Relaxed structures: amorphous Si0.8B0.2O1.63N0.18 on GaN

The learned potential PET-MAD made the insulator by melting and quenching. DFT then relaxed each cell, the stacks only partly.

A cell of the glass alone (B9N9O72Si36), relaxed in r2SCAN:
126
Lattice="12.2977 0.0212 -0.0365 0.0212 12.0278 0.1666 -0.0365 0.1666 12.0886" pbc="T T T"
N 2.585 1.531 0.198
O 0.209 0.71 0.419
O 1.729 8.665 0.374
O 7.854 11.495 0.432
Si 4.191 6.567 0.515
Si 10.942 0.927 0.703
O 10.543 2.496 0.718
O 11.55 4.945 0.733
B 2.998 8.967 0.779
N 11.628 7.498 0.875
O 3.409 10.239 0.909
B 12.117 6.133 1.023
Si 5.246 3.997 1.164
O 10.74 9.865 1.179
O 3.795 7.939 1.26
O 4.621 2.595 1.543
Si 7.847 5.172 1.466
O 4.264 5.27 1.496
Si 0.896 7.89 1.531
Si 10.679 3.859 1.554
O 1.094 6.24 1.647
Si 3.336 1.634 1.709
O 5.849 10.533 1.793
O 6.677 4.134 1.901
O 9.262 4.546 1.896
Si 7.301 11.241 1.922
O 10.661 0.166 2.124
Si 4.287 10.7 2.208
O 3.888 0.232 2.292
O 7.505 6.524 2.301
O 7.125 0.695 2.485
Si 10.241 10.643 2.522
N 8.53 10.377 2.749
O 2.329 2.329 2.775
O 11.436 3.435 2.905
O 1.248 8.689 2.906
N 3.757 9.797 3.579
Si 7.461 7.166 3.775
O 2.794 6.998 4.045
O 8.895 7.89 3.997
O 6.353 8.371 3.971
Si 2.519 8.618 3.953
Si 6.801 0.612 4.07
O 2.407 4.665 4.099
N 10.545 10.001 4.123
Si 2.208 3.063 4.205
Si 8.898 9.509 4.202
B 1.955 5.938 4.286
O 6.149 11.15 4.323
Si 11.502 3.041 4.457
O 5.631 1.566 4.631
O 10.573 1.784 4.837
O 0.757 2.687 4.831
O 0.685 6.19 4.789
O 8.136 0.811 4.943
O 7.229 6.057 4.93
Si 6.364 9.672 4.972
O 3.308 2.481 5.219
O 11.085 4.383 5.267
B 11.099 9.381 5.299
Si 3.802 10.287 5.264
O 0.05 8.904 5.513
O 7.895 9.806 5.457
Si 4.341 1.31 5.586
N 2.485 9.268 5.579
O 3.677 11.868 5.565
Si 9.409 1.253 5.836
Si 11.94 5.642 5.856
O 5.133 9.639 6.01
O 10.803 6.675 6.332
O 10.189 9.134 6.329
Si 7.338 6.105 6.552
Si 1.227 8.903 6.629
O 0.53 0.528 6.743
O 9.027 2.482 6.796
O 9.859 12.012 6.923
O 8.273 7.375 6.981
O 4.779 1.398 7.129
O 8.123 4.83 7.108
O 5.804 6.108 7.112
Si 9.858 7.737 7.099
B 0.754 1.809 7.19
N 0.512 5 7.258
O 11.995 2.653 7.396
O 1.443 7.478 7.378
O 1.981 2.119 7.725
B 11.836 3.986 7.655
Si 9.082 3.749 7.785
O 0.867 10.001 7.758
O 10.576 4.344 8.067
Si 1.615 6.032 8.098
O 5.147 3.766 8.212
Si 0.634 11.53 8.182
Si 5.033 5.376 8.354
Si 4.99 2.19 8.526
Si 9.953 11.723 8.528
B 2.507 1.232 8.641
N 3.344 5.75 8.607
O 10.237 7.857 8.681
O 11.535 11.776 8.942
O 8.928 0.749 9.045
O 1.971 12.022 9
O 6.382 1.644 9.142
O 9.457 10.267 9.051
O 8.434 3.327 9.206
N 3.604 1.771 9.472
Si 7.905 1.86 9.625
O 6.028 5.79 9.611
O 1.169 5.917 9.686
Si 10.112 9.002 9.828
Si 2.672 5.549 10.215
O 1.103 2.035 10.565
Si 2.716 2.473 10.75
O 11.483 9.346 10.693
O 2.849 4.069 10.828
O 7.939 1.683 11.225
Si 6.307 5.652 11.185
O 9.366 8.532 11.252
O 3.12 6.55 11.375
O 5.524 4.283 11.648
O 9.917 0.441 11.695
B 8.55 0.588 11.762
B 1.18 1.473 11.84
O 7.766 5.574 11.924
O 5.61 6.923 11.925
Si 10.75 8.877 12.121

A cell of the glass alone (B9N9O72Si36), relaxed in r2SCAN:
126
Lattice="12.08 0.0875 0.2473 0.0875 11.8537 -0.1185 0.2473 -0.1185 11.9923" pbc="T T T"
Si 9.578 9.673 0.143
Si 1.113 8.261 0.157
O 8.667 10.977 0.169
O 2.897 1.563 0.258
O 11.886 2.21 0.276
Si 1.702 5.397 0.293
O 3.194 10.858 0.276
Si 7.798 0.493 0.389
O 9.618 6.269 0.361
N 12.103 5.218 0.579
O 7.122 6.869 0.579
O 11.669 7.823 0.564
Si 11.253 3.682 0.812
O 6.321 0.154 0.953
O 8.553 1.482 1.41
O 9.731 3.784 1.434
N 1.411 9.197 1.538
Si 3.674 1.83 1.619
O 4.747 2.998 1.596
O 9.485 9.038 1.644
Si 2.607 10.368 1.718
O 2.346 5.13 1.78
O 5.16 7.928 1.899
Si 6.309 6.78 1.958
Si 8.711 2.865 2.242
O 5.548 5.373 2.16
O 4.247 0.485 2.335
Si 5.863 11.758 2.304
O 12.087 3.472 2.37
O 7.217 3.457 2.489
O 1.787 11.547 2.541
B 10.433 8.805 2.58
O 2.439 2.129 2.707
Si 5.664 3.847 2.664
B 0.581 9.405 2.725
O 11.347 9.787 2.82
O 6.032 10.236 2.806
O 3.587 9.781 2.855
B 1.719 5.375 2.979
Si 4.974 9.021 3.071
Si 1.017 3.046 3.24
O 0.862 6.423 3.169
O 7.211 7.091 3.285
O 10.5 7.648 3.306
O 6.519 0.859 3.483
Si 1.902 0.855 3.719
O 9.39 2.804 3.741
O 10.757 5.203 3.925
N 1.885 4.294 4
O 1.129 9.415 3.965
O 0.599 1.726 4.121
Si 11.457 6.635 4.112
N 4.974 3.602 4.255
Si 9.797 4.108 4.608
N 5.125 8.222 4.616
O 3.689 5.899 4.676
Si 3.417 4.31 4.832
Si 6.8 7.667 4.76
O 7.7 9.027 4.922
O 2.882 0.832 4.963
O 8.417 4.869 5.003
Si 6.432 0.565 5.069
O 7.739 11.428 5.296
O 5.189 11.52 5.294
B 5.716 3.276 5.493
Si 3.921 7.293 5.46
Si 1.583 9.301 5.494
O 2.462 7.945 5.628
O 6.349 2.062 5.733
O 11.611 7.073 5.673
B 7.697 10.121 5.748
O 2.656 10.434 5.892
Si 3.685 11.659 5.878
O 10.538 3.768 5.985
N 6.972 6.479 6.001
B 8.106 5.549 6.138
O 3.199 3.594 6.338
N 5.488 4.133 6.699
N 12.249 9.264 6.709
B 12.023 7.782 6.781
O 4.482 6.818 6.913
Si 5.759 5.814 7.047
O 7.639 9.951 7.079
B 4.277 3.429 7.211
N 8.724 5.284 7.442
O 11.032 0.027 7.521
O 3.755 0.274 7.504
Si 10.063 4.128 7.493
O 0.257 7.059 7.688
Si 11.435 10.315 7.833
O 9.858 2.636 8.059
O 10.015 9.62 8.227
O 4.268 2.609 8.317
O 11.255 4.796 8.308
Si 8.411 9.429 8.392
Si 10.221 1.12 8.467
O 8.165 7.852 8.498
O 8.737 0.494 8.564
O 6.353 5.929 8.552
Si 4.488 1.023 8.728
Si 7.94 6.267 8.709
O 6.064 0.639 8.857
O 0.275 10.324 8.905
Si 12.175 5.918 8.978
O 1.507 5.154 9.166
Si 7.482 0.138 9.496
O 7.692 10.36 9.538
O 1.147 2.857 9.735
O 11.119 1.245 9.824
O 3.763 0.422 10.05
B 1.731 4.074 10.002
O 8.364 5.997 10.236
O 11.486 6.548 10.289
Si 0.541 10.282 10.478
Si 11.821 2.432 10.689
O 1.514 9.025 10.805
O 7.735 0.924 10.895
O 1.425 11.613 10.869
O 10.887 3.685 11.072
O 2.526 4.28 11.128
O 9.114 8.386 11.23
Si 2.874 0.104 11.365
O 11.236 10.139 11.546
Si 8.644 6.85 11.59
Si 11.39 6.302 11.895
O 2.289 6.832 11.946

A cell of the glass alone (B9N9O72Si36), relaxed in r2SCAN:
126
Lattice="12.0534 0.0261 -0.0741 0.0261 12.3158 0.1841 -0.0741 0.1841 12.0902" pbc="T T T"
O 8.621 5.867 0.293
Si 5.447 8.347 0.281
Si 2.627 7.444 0.404
O 4.068 1.873 0.567
Si 10.117 6.024 0.788
Si 9.854 0.858 0.869
O 3.141 6.021 0.931
Si 10.936 2.997 1.183
O 10.806 4.608 1.152
O 1.957 8.241 1.649
B 3.904 5.22 1.739
O 5.406 8.534 1.882
O 10.588 11.988 1.901
N 9.6 2.191 1.961
Si 3.866 2.432 2.035
O 0.279 2.587 1.996
O 3.413 3.978 1.963
O 10.17 7.088 2.007
O 5.06 5.643 2.342
O 7.916 7.722 2.343
B 9.236 8.001 2.421
O 0.332 10.13 2.399
O 5.267 2.284 2.846
O 2.643 1.721 2.86
Si 1.376 9.021 2.933
O 9.655 9.228 2.895
Si 6.559 8.367 2.986
Si 11.585 11.388 3.02
Si 1.06 1.735 3.15
O 0.552 0.208 3.288
Si 9.087 2.55 3.531
O 6.963 9.824 3.551
O 8.78 4.15 3.712
O 7.751 1.704 3.817
O 2.475 9.793 3.829
Si 6.145 1.517 3.948
O 0.618 7.955 3.934
Si 5.248 5.904 3.955
O 5.899 12.263 3.96
O 6.029 7.333 4.096
B 10.139 9.436 4.139
O 10.348 2.251 4.545
N 10.82 10.69 4.457
O 0.673 2.466 4.564
O 1.272 5.101 4.562
B 2.498 5.554 4.563
N 3.702 5.945 4.583
Si 6.194 10.817 4.562
B 11.489 2.951 4.823
N 6.252 4.777 4.756
O 4.801 10.092 4.868
Si 7.964 4.751 4.986
N 10.21 8.281 5.069
Si 3.249 10.061 5.225
Si 11.894 7.978 5.282
O 5.714 2.077 5.414
O 11.377 4.203 5.44
B 0.201 5.2 5.435
O 8.69 6.091 5.463
O 7.137 10.945 5.885
Si 6.167 3.527 5.968
O 2.856 11.449 5.989
Si 9.076 7.511 6.076
Si 11.435 10.692 6.095
O 7.808 3.621 6.183
N 0.075 6.452 6.201
O 2.915 8.84 6.246
O 7.779 8.428 6.263
O 0.249 9.251 6.26
O 0.363 11.892 6.504
Si 7.177 9.75 6.972
Si 1.827 11.745 7.23
O 5.315 3.859 7.285
O 10.339 10.645 7.294
O 5.658 9.543 7.437
O 3.159 5.412 7.458
O 5.872 6.414 7.577
O 9.762 7.215 7.56
B 2.299 4.381 7.838
Si 0.544 6.366 7.842
Si 2.372 8.906 7.772
O 2.752 3.134 7.86
Si 4.727 5.233 7.877
O 2.105 0.675 7.97
O 1.408 7.666 8.14
O 1.789 10.375 8.129
N 0.942 4.769 8.24
O 8.072 10.038 8.282
B 10.412 7.653 8.648
Si 9.618 10.235 8.683
O 3.587 8.622 8.772
Si 5.021 9.302 8.893
Si 2.534 1.916 8.974
O 11.484 6.77 9.13
Si 6.069 6.621 9.211
O 10.293 8.837 9.241
O 10.701 3.569 9.533
O 4.857 5.519 9.502
Si 0.261 3.827 9.579
O 5.923 8.17 9.617
O 9.164 1.364 9.684
O 1.103 2.477 9.677
O 4.95 10.68 9.697
N 3.793 1.714 9.943
O 7.394 6.147 10.008
O 9.716 11.205 9.953
O 7.21 11.794 10.298
Si 9.71 2.667 10.486
Si 8.69 12.315 10.581
O 0.483 4.925 10.802
O 8.351 3.455 10.936
Si 0.14 6.489 10.872
Si 5.848 11.196 10.946
O 6.248 2.257 11.168
Si 4.711 1.568 11.265
B 7.004 3.358 11.314
O 1.409 7.372 11.315
Si 7.145 5.957 11.627
O 10.911 6.865 11.668
O 6.137 9.843 11.811
O 5.129 12.312 11.817
N 10.623 2.182 11.877
O 6.473 4.507 11.878
O 3.814 8.444 11.876
O 8.756 0.224 12.013
O 6.147 7.138 12.078

A cell of the glass alone (B9N9O72Si36), relaxed in r2SCAN:
126
Lattice="11.903 0.1441 0.3633 0.1441 11.8641 -0.1899 0.3633 -0.1899 12.4231" pbc="T T T"
N 2.387 6.613 -0.022
Si 2.478 1.701 0.128
O 4.465 10.761 0.092
O 6.226 1.676 0.581
Si 3.891 6.002 0.565
O 0.126 5.229 0.835
O 1.801 2.947 0.886
O 11.822 7.854 0.866
Si 1.003 6.607 1.021
O 10.62 10.8 1.143
O 2.657 0.571 1.273
N 3.567 4.562 1.416
Si 3.933 11.355 1.466
N 9.967 3.76 1.611
O 4.67 6.909 1.708
O 9.016 8.865 1.736
Si 10.28 2.089 1.765
B 2.356 3.821 1.755
O 7.252 6.978 1.847
O 8.872 1.345 1.954
B 4.724 3.978 1.969
O 5.93 4.641 2.033
Si 5.741 1.558 2.141
O 9.761 6.376 2.086
Si 10.735 5.111 2.18
Si 9.715 10.185 2.349
O 5.062 0.13 2.386
O 4.611 2.689 2.406
Si 5.964 6.232 2.434
Si 8.666 7.461 2.401
O 3.322 10.276 2.472
O 1.349 6.582 2.622
O 8.488 11.086 2.949
O 11.272 1.597 2.968
O 1.813 4.002 2.993
Si 8.254 0.839 3.362
B 2.449 10.692 3.443
N 6.772 1.674 3.505
O 1.345 9.935 3.542
Si 0.968 5.26 3.558
O 10.66 9.763 3.591
O 11.293 5.056 3.695
O 6.152 6.271 4.045
O 8.67 7.633 4.039
O 2.515 -0.017 4.364
Si 10.865 1.304 4.543
O 9.242 1.225 4.577
Si 11.82 10.213 4.628
Si 5.962 2.264 4.937
O 11.605 11.793 4.939
O 5.726 3.882 5.021
O 1.194 5.444 5.112
B 8.28 8.318 5.056
O 4.485 1.621 5.161
Si 5.637 5.465 5.367
O 11.273 2.524 5.498
Si 3.287 0.635 5.628
O 4.202 6.186 5.604
O 11.854 9.23 5.891
O 7 1.794 6.089
N 7.91 9.007 6.066
O 4.132 11.254 6.179
N 2.441 8.135 6.474
Si 0.616 5.418 6.628
O 5.114 8.753 6.55
O 2.271 1.333 6.68
O 6.502 5.758 6.73
Si 3.843 7.387 6.658
Si 0.837 8.309 6.694
Si 10.885 2.954 7.017
O 11.282 4.516 7.163
Si 6.77 9.002 7.238
O 9.289 2.706 7.29
O 11.965 7.034 7.344
Si 4.623 10.231 7.264
Si 7.794 2.131 7.447
O 1.884 5.001 7.533
N 6.209 10.523 7.847
O 11.78 2.078 8.025
O 0.413 9.273 8.011
Si 1.402 1.574 8.051
O 6.839 3.282 8.129
N 4.321 3.814 8.121
O 4.498 6.813 8.066
O 10.582 11.242 8.125
B 5.557 3.518 8.158
Si 6.073 6.409 8.191
O 6.916 7.799 8.312
B 11.412 10.359 8.252
O 3.513 9.916 8.358
O 7.678 0.891 8.451
Si 2.775 4.206 8.629
O 2.011 2.797 8.917
O 1.406 0.243 8.981
Si 7.054 11.539 8.973
O 6.403 5.481 9.464
O 8.144 10.516 9.607
Si 3.495 9.364 9.879
O 2.811 5.16 9.961
O 2.962 7.866 10.075
O 5.052 9.445 10.331
Si 1.525 11.643 10.345
N 5.984 0.22 10.584
O 0.706 6.628 10.557
O 2.55 10.42 10.645
Si 2.329 6.514 10.697
O 6.367 3.167 10.951
Si 6.55 4.821 10.951
B 8.311 10.448 10.966
O 11.984 11.287 11.181
Si 5.803 10.538 11.261
O 1.824 1.037 11.422
O 10.98 8.889 11.417
Si 5.843 1.714 11.544
O 8.039 5.256 11.453
O 10.095 4.071 11.574
B 9.407 5.278 11.589
O 9.418 10.924 11.551
O 10.1 6.458 11.727
O 7.262 10.014 11.74
O 5.363 5.515 11.818
Si 11.429 7.408 11.839
O 4.264 1.886 11.872
Si 10.881 10.421 11.939
O 10.93 1.952 12.544
B 10.462 3.269 12.593

A cell of the glass alone (B9N9O72Si36), relaxed in r2SCAN:
126
Lattice="12.4266 0.0285 0.1242 0.0285 12.252 0.0506 0.1242 0.0506 12.2948" pbc="T T T"
O 2.433 0.586 0.147
O 5.03 1.515 0.275
Si 11.375 1.91 0.316
O 12.11 3.375 0.282
O 11.173 6.765 0.28
Si 3.621 4.934 0.363
Si 3.956 0.328 0.488
O 4.989 8.635 0.457
O 2.296 4.022 0.589
B 12.401 7.263 0.568
B 9.691 9.53 0.778
O 8.319 9.708 0.924
O 2 10.071 0.887
O 8.256 0.899 1.587
Si 8.894 4.943 1.654
O 7.498 5.798 1.702
O 0.171 7.75 1.687
O 3.85 5.724 1.759
O 10.921 1.675 1.922
O 10.378 9.289 1.938
Si 5.049 8.637 2.039
O 4.09 0.147 2.123
B 1.501 10.442 2.091
O 8.775 3.411 2.221
Si 9.425 1.962 2.378
Si 7.709 9.656 2.421
O 6.069 9.801 2.497
O 0.264 10.174 2.567
O 3.613 8.269 2.673
Si 11.769 8.878 2.652
O 5.689 7.212 2.788
O 9.739 5.628 2.889
Si 7.279 6.771 2.973
O 8.024 8.198 3.033
O 2.301 11.078 3.038
Si 7.903 0.208 3.149
Si 3.917 6.657 3.068
B 3.426 11.821 3.135
O 8.306 10.909 3.254
O 6.413 0.406 3.649
O 9.008 1.223 3.783
B 9.106 5.516 4.134
O 11.505 8.329 4.136
O 7.795 5.957 4.27
N 3.563 6.181 4.53
N 3.921 11.953 4.556
Si 5.39 0.587 4.889
O 5.163 2.169 5.01
O 9.711 4.935 5.17
B 3.048 11.264 5.337
Si 11.48 8.014 5.719
O 11.73 6.41 5.93
O 5.254 4.704 5.997
Si 4.343 6.078 5.956
O 2.206 10.669 6.04
Si 4.783 3.192 6.23
O 11.683 3.703 6.346
Si 10.85 5.096 6.295
O 5.32 7.415 6.322
O 6.031 12.166 6.267
O 3.162 3.039 6.381
O 10.076 8.471 6.441
N 12.38 9.085 6.724
O 2.46 8.38 7.188
Si 1.423 9.589 7.152
O 3.33 5.943 7.258
O 10.56 10.999 7.324
O 1.163 2.333 7.41
O 5.085 10.012 7.352
O 11.228 1.27 7.483
B 2.482 2.61 7.493
O 5.507 2.608 7.56
Si 12.03 2.673 7.566
Si 5.418 8.396 7.606
Si 10.852 9.402 7.599
O 10.117 5.245 7.737
Si 5.718 11.497 7.727
Si 3.002 7.222 8.181
O 6.885 8.43 8.339
Si 10.792 12.209 8.366
O 4.707 0.278 8.462
O 1.405 10.464 8.487
O 3.148 2.363 8.655
O 4.403 7.818 8.731
N 7.026 11.174 8.745
Si 4.686 1.893 8.768
O 11.586 3.423 8.938
O 9.347 0.241 9.052
Si 10.46 4.562 9.155
N 10.796 8.961 9.164
O 1.993 6.942 9.384
Si 6.961 9.609 9.434
O 11.809 11.811 9.55
Si 0.833 11.198 9.84
O 9.142 3.904 9.86
Si 8.197 11.74 9.881
O 5.336 2.385 10.142
O 1.746 0.142 10.245
O 10.998 5.664 10.195
O 8.426 9.853 10.174
Si 9.862 8.937 10.468
O 5.743 9.502 10.462
O 1.166 4.898 10.766
Si 1.927 6.31 10.857
O 1.738 2.352 10.998
O 9.296 7.481 11.024
O 0.853 10.15 11.111
O 3.139 9.511 11.154
B 1.551 0.993 11.399
Si 8.976 3.53 11.434
N 7.84 12.218 11.379
O 3.412 6.06 11.476
Si 10.251 6.251 11.492
Si 4.668 9.781 11.62
Si 5.748 2.762 11.668
N 7.467 2.78 11.849
Si 1.281 3.641 11.781
B 1.993 9.918 11.818
N 9.871 2.109 11.947
O 1.135 7.299 11.862
O 10.404 9.633 11.86
O 0.133 0.836 12.005
Si 8.329 1.271 12.112
O 5.057 4.146 12.189
O 4.76 11.281 12.19
N 9.447 4.956 12.311

A cell of the glass alone (B9N9O72Si36), relaxed in r2SCAN:
126
Lattice="11.9155 0.1214 0.0618 0.1214 11.9812 0.0587 0.0618 0.0587 11.7066" pbc="T T T"
B 10.565 3.021 0.09
O 2.566 2.321 0.59
O 7.473 3.697 0.653
O 0.928 7.246 0.733
N 1.026 0.097 0.889
O 7.533 0.802 0.854
Si 1.049 1.759 0.893
O 4.255 9.245 1.312
N 10.146 3.555 1.397
N 6.456 7.518 1.586
B 6.442 0.866 1.689
Si 8.553 4.066 1.785
O 5.804 11.702 1.948
O 0.404 4.984 1.979
O 8.468 5.675 1.978
Si 0.526 6.583 2.139
Si 1.626 11.242 2.211
O 0.582 2.413 2.33
O 7.867 10.325 2.34
O 6.09 1.935 2.402
Si 5.114 8.323 2.36
Si 11.493 3.796 2.493
B 9.132 10.548 2.491
O 10.947 7.229 2.553
N 10.375 10.794 2.601
Si 7.668 6.874 2.699
O 0.984 9.834 2.653
B 6.545 3.057 3.031
O 7.884 3.357 3.096
O 4.166 7.264 3.072
Si 6.476 10.775 3.097
O 8.806 7.916 3.24
O 2.736 11.771 3.24
O 1.594 6.886 3.323
B 10.169 7.915 3.422
O 5.673 9.432 3.427
O 5.606 3.86 3.594
Si 11.506 10.151 3.636
O 3.49 2.247 3.727
O 10.961 3.968 4.015
O 3.268 4.99 4.04
Si 3.027 6.605 4.025
O 6.906 6.406 4.051
Si 4.131 3.637 4.262
Si 2.859 0.898 4.357
N 10.819 8.755 4.429
O 6.822 11.707 4.355
N 11.989 11.161 4.874
O 1.468 1.345 5.033
O 10.751 1.542 5.184
O 3.771 0.113 5.435
Si 10.661 3.151 5.378
Si 0.136 0.552 5.49
O 3.168 7.306 5.478
Si 6.787 6.51 5.665
O 4.346 3.369 5.837
O 9.126 3.433 5.769
B 10.469 8.742 5.836
O 1.792 9.444 5.947
Si 7.278 11.746 5.921
O 6.663 8.094 6.044
O 8.185 10.426 6.127
O 7.905 1.131 6.227
O 5.523 5.65 6.174
N 9.299 8.062 6.347
Si 0.475 10.26 6.282
O 11.804 3.385 6.493
O 8.013 5.838 6.498
Si 2.968 8.524 6.554
O 4.214 9.606 6.572
Si 7.891 8.944 6.705
Si 4.429 11.199 6.726
Si 8.14 2.651 6.77
Si 5.326 4.175 6.834
O 11.194 9.405 6.793
O 6.709 3.354 6.928
O 6.003 11.53 6.866
O 10.627 5.75 6.982
N 0.542 11.766 7.118
Si 9.288 6.579 7.167
O 0.716 6.631 7.594
O 2.113 3.46 7.799
B 11.742 5.779 7.82
Si 0.51 3.243 7.93
O 2.585 8.104 8.037
O 3.834 11.75 8.118
O 8.944 2.662 8.18
O 4.596 4.27 8.26
O 7.584 8.988 8.318
B 1.74 7.023 8.579
Si 0.361 0.231 8.704
O 0.164 1.848 8.693
Si 3.039 4.431 8.742
O 11.846 4.701 8.702
O 9.025 6.841 8.769
O 2.628 5.934 8.88
Si 8.505 8.229 9.435
O 11.211 11.494 9.565
Si 3.414 11.92 9.645
Si 8.566 2.669 9.741
O 1.817 11.835 9.657
O 0.978 7.473 9.76
O 9.717 9.232 9.77
O 7.233 3.595 9.881
O 8.183 1.112 10.049
O 3.902 1.281 10.244
O 2.95 3.786 10.215
Si 10.614 10.337 10.533
N 4.379 10.677 10.57
O 9.769 3.09 10.715
B 5.683 10.936 10.681
O 7.666 7.873 10.78
O 6.927 11.061 10.826
O 5.063 8.033 10.977
Si 3.65 2.668 11.093
Si 1.015 8.254 11.124
Si 6.462 4.095 11.217
O 6.181 5.689 11.221
O 2.447 9.042 11.204
O 11.759 9.518 11.318
Si 8.218 12.058 11.303
Si 3.993 9.16 11.435
O 5.129 3.215 11.519
O 9.501 11.131 11.485
O 11.889 2.571 11.629
Si 6.389 7.257 11.57
